Relaxed structures: F-43m BeS(110) on P63/mmc Na3As(10-10)

5 cells of BeS(110) on 2 of Na3As(10-10), with [001] along [1-210]; the film is strained by +3.8% and +3.0% in the plane and −1.2% along its normal. The learned potential PET-MAD placed the film on the substrate, for up to three pairs of terminations. DFT then relaxed up to 6 Å on each side of the interface, with the rest of the substrate held and the rest of the film rigid, and the same atoms of each slab alone.

The interface (24 As, 55 Be, 72 Na and 55 S atoms), relaxed in r2SCAN+rVV10:
206
Lattice="5.0107 0 0 0 17.8572 0 0 0 57.6" pbc="T T F"
Na 5.006 6.698 6.742
Na 5.006 15.626 6.742
Na 2.504 0.658 8.142
Na 2.503 3.798 8.142
Na 2.504 9.586 8.142
Na 2.503 12.727 8.142
As 2.502 6.692 8.22
As 2.502 15.62 8.22
As 0 2.228 9.425
As 0 11.156 9.425
Na 5.003 5.186 9.609
Na 5.01 8.2 9.613
Na 5.003 14.114 9.609
Na 5.01 17.128 9.613
Na 2.506 2.224 10.972
Na 2.506 11.152 10.972
Na 2.503 6.686 11.073
Na 2.503 15.615 11.073
Na 0 0.722 12.466
Na 0 3.742 12.466
As 0 6.697 12.466
Na 0 9.651 12.466
Na 0 12.671 12.466
As 0 15.625 12.466
As 2.505 2.232 13.912
Na 2.505 5.186 13.912
Na 2.505 8.206 13.912
As 2.505 11.161 13.912
Na 2.505 14.115 13.912
Na 2.505 17.135 13.912
Na 0 2.232 15.359
Na 0 6.697 15.359
Na 0 11.161 15.359
Na 0 15.625 15.359
Na 2.505 0.722 16.805
Na 2.505 3.742 16.805
As 2.505 6.697 16.805
Na 2.505 9.651 16.805
Na 2.505 12.671 16.805
As 2.505 15.625 16.805
As 0 2.232 18.252
Na 0 5.186 18.252
Na 0 8.206 18.252
As 0 11.161 18.252
Na 0 14.115 18.252
Na 0 17.135 18.252
Na 2.505 2.232 19.698
Na 2.505 6.697 19.698
Na 2.505 11.161 19.698
Na 2.505 15.625 19.698
Na 0 0.722 21.145
Na 0 3.742 21.145
As 0 6.697 21.145
Na 0 9.651 21.145
Na 0 12.671 21.145
As 0 15.625 21.145
As 2.505 2.232 22.591
Na 2.505 5.186 22.591
Na 2.505 8.206 22.591
As 2.505 11.161 22.591
Na 2.505 14.115 22.591
Na 2.505 17.135 22.591
Na 0 2.232 24.038
Na 0 6.697 24.038
Na 0 11.161 24.038
Na 0 15.625 24.038
Na 2.505 0.722 25.484
Na 2.505 3.742 25.484
As 2.505 6.697 25.484
Na 2.505 9.651 25.484
Na 2.505 12.671 25.484
As 2.505 15.625 25.484
As 0 2.232 26.931
Na 0 5.186 26.931
Na 0 8.206 26.931
As 0 11.161 26.931
Na 0 14.115 26.931
Na 0 17.135 26.931
Na 2.497 15.616 28.337
Na 2.495 2.271 28.399
Na 2.475 6.693 28.447
Na 2.484 11.132 28.396
Na 4.968 0.635 29.59
Na 4.962 12.743 29.598
As 4.994 15.617 29.783
As 4.956 6.677 29.898
Na 4.854 9.61 29.95
Na 4.91 3.749 29.98
Na 2.443 14.173 31.166
Na 2.456 17.054 31.159
As 2.745 2.009 31.274
As 2.735 11.361 31.271
Na 2.318 5.11 31.403
Na 2.221 8.293 31.429
Na 0.12 1.415 32.452
Na 0.116 11.914 32.455
Be 2.537 1.548 33.644
Be 2.534 11.797 33.643
S 1.419 6.666 33.91
S 1.456 13.808 33.856
S 1.46 17.384 33.854
S 1.327 3.268 33.99
S 1.334 10.063 33.987
Be 2.336 15.596 34.327
Be 2.312 4.93 34.478
Be 2.314 8.398 34.482
S 3.907 1.348 35.453
S 3.908 11.983 35.452
Be 0.155 13.761 35.517
Be 0.156 17.429 35.515
Be 0.123 3.086 35.639
Be 0.116 6.664 35.618
Be 0.124 10.243 35.636
S 3.95 15.594 35.572
S 3.931 4.896 35.667
S 3.933 8.433 35.668
Be 2.659 1.3 37.236
Be 2.66 12.03 37.236
S 1.41 3.085 37.324
S 1.399 6.665 37.316
S 1.41 10.245 37.322
S 1.402 13.799 37.269
Be 2.646 15.594 37.291
S 1.402 17.389 37.269
Be 2.624 4.874 37.352
Be 2.624 8.456 37.352
S 3.915 1.308 38.989
Be 0.138 3.093 38.989
S 3.915 4.879 38.989
Be 0.138 6.665 38.989
S 3.915 8.451 38.989
Be 0.138 10.236 38.989
S 3.915 12.022 38.989
Be 0.138 13.808 38.989
S 3.915 15.594 38.989
Be 0.138 17.379 38.989
Be 2.643 1.308 40.688
S 1.409 3.094 40.688
Be 2.643 4.879 40.688
S 1.409 6.665 40.688
Be 2.643 8.45 40.688
S 1.409 10.237 40.688
Be 2.643 12.022 40.688
S 1.409 13.808 40.688
Be 2.643 15.593 40.688
S 1.409 17.38 40.688
S 3.915 1.308 42.389
Be 0.138 3.093 42.389
S 3.915 4.879 42.389
Be 0.138 6.665 42.389
S 3.915 8.451 42.389
Be 0.138 10.236 42.389
S 3.915 12.022 42.389
Be 0.138 13.808 42.389
S 3.915 15.594 42.389
Be 0.138 17.379 42.389
Be 2.643 1.308 44.089
S 1.409 3.094 44.089
Be 2.643 4.879 44.089
S 1.409 6.665 44.089
Be 2.643 8.45 44.089
S 1.409 10.237 44.089
Be 2.643 12.022 44.089
S 1.409 13.808 44.089
Be 2.643 15.593 44.089
S 1.409 17.38 44.089
S 3.915 1.308 45.789
Be 0.138 3.093 45.789
S 3.915 4.879 45.789
Be 0.138 6.665 45.789
S 3.915 8.451 45.789
Be 0.138 10.236 45.789
S 3.915 12.022 45.789
Be 0.138 13.808 45.789
S 3.915 15.594 45.789
Be 0.138 17.379 45.789
Be 2.638 1.307 47.461
S 1.401 3.093 47.484
Be 2.638 4.879 47.461
S 1.401 6.664 47.484
Be 2.638 8.45 47.461
S 1.401 10.236 47.484
Be 2.638 12.021 47.461
S 1.401 13.807 47.484
Be 2.638 15.593 47.461
S 1.401 17.379 47.484
S 3.915 1.305 49.182
Be 0.131 3.091 49.216
S 3.915 4.876 49.182
Be 0.131 6.662 49.216
S 3.915 8.448 49.182
Be 0.131 10.233 49.216
S 3.915 12.019 49.182
Be 0.131 13.805 49.216
S 3.915 15.59 49.182
Be 0.131 17.376 49.216
Be 2.292 1.308 50.447
Be 2.292 4.879 50.447
Be 2.292 8.45 50.447
Be 2.292 12.022 50.447
Be 2.292 15.593 50.447
S 1.372 3.093 50.909
S 1.372 6.664 50.909
S 1.372 10.236 50.909
S 1.372 13.807 50.909
S 1.372 17.378 50.909

The strained slab of F-43m BeS(110) alone (55 Be and 55 S atoms), relaxed in r2SCAN+rVV10:
110
Lattice="5.0107 0 0 0 17.8572 0 0 0 30.24" pbc="T T F"
S 1.368 3.088 6.594
S 1.368 6.66 6.594
S 1.368 10.231 6.594
S 1.368 13.803 6.594
S 1.367 17.374 6.593
Be 2.294 1.302 7.035
Be 2.293 4.874 7.035
Be 2.293 8.446 7.035
Be 2.293 12.017 7.035
Be 2.293 15.589 7.035
S 3.9 1.303 8.318
Be 0.117 3.089 8.276
S 3.899 4.874 8.319
Be 0.117 6.66 8.276
S 3.9 8.446 8.319
Be 0.117 10.232 8.276
S 3.9 12.018 8.318
Be 0.117 13.803 8.276
S 3.899 15.588 8.319
Be 0.117 17.374 8.276
Be 2.622 1.303 10.042
S 1.379 3.089 10.025
Be 2.622 4.875 10.042
S 1.379 6.661 10.025
Be 2.622 8.446 10.042
S 1.379 10.232 10.025
Be 2.622 12.018 10.042
S 1.379 13.803 10.025
Be 2.622 15.589 10.042
S 1.379 17.375 10.025
S 3.897 1.304 11.722
Be 0.119 3.089 11.722
S 3.897 4.875 11.722
Be 0.119 6.661 11.722
S 3.897 8.447 11.722
Be 0.119 10.232 11.722
S 3.897 12.018 11.722
Be 0.119 13.804 11.722
S 3.897 15.59 11.722
Be 0.119 17.375 11.722
Be 2.625 1.304 13.422
S 1.391 3.09 13.422
Be 2.625 4.875 13.422
S 1.391 6.661 13.422
Be 2.625 8.447 13.422
S 1.391 10.233 13.422
Be 2.625 12.018 13.422
S 1.391 13.804 13.422
Be 2.625 15.589 13.422
S 1.391 17.375 13.422
S 3.897 1.304 15.122
Be 0.119 3.089 15.122
S 3.897 4.875 15.122
Be 0.119 6.661 15.122
S 3.897 8.447 15.122
Be 0.119 10.232 15.122
S 3.897 12.018 15.122
Be 0.119 13.804 15.122
S 3.897 15.59 15.122
Be 0.119 17.375 15.122
Be 2.625 1.304 16.822
S 1.391 3.09 16.822
Be 2.625 4.875 16.822
S 1.391 6.661 16.822
Be 2.625 8.447 16.822
S 1.391 10.233 16.822
Be 2.625 12.018 16.822
S 1.391 13.804 16.822
Be 2.625 15.589 16.822
S 1.391 17.375 16.822
S 3.897 1.304 18.522
Be 0.119 3.089 18.522
S 3.897 4.875 18.522
Be 0.119 6.661 18.522
S 3.897 8.447 18.522
Be 0.119 10.232 18.522
S 3.897 12.018 18.522
Be 0.119 13.804 18.522
S 3.897 15.59 18.522
Be 0.119 17.375 18.522
Be 2.62 1.303 20.194
S 1.382 3.089 20.217
Be 2.62 4.875 20.194
S 1.382 6.66 20.217
Be 2.62 8.446 20.194
S 1.382 10.232 20.217
Be 2.62 12.018 20.194
S 1.382 13.803 20.217
Be 2.62 15.589 20.194
S 1.382 17.375 20.217
S 3.897 1.301 21.915
Be 0.113 3.087 21.949
S 3.897 4.872 21.915
Be 0.113 6.658 21.949
S 3.897 8.444 21.915
Be 0.113 10.229 21.949
S 3.897 12.015 21.915
Be 0.113 13.801 21.949
S 3.897 15.586 21.915
Be 0.113 17.372 21.949
Be 2.274 1.303 23.181
Be 2.274 4.875 23.181
Be 2.274 8.446 23.181
Be 2.274 12.018 23.181
Be 2.274 15.589 23.181
S 1.354 3.089 23.642
S 1.354 6.66 23.642
S 1.354 10.232 23.642
S 1.354 13.803 23.642
S 1.354 17.375 23.642
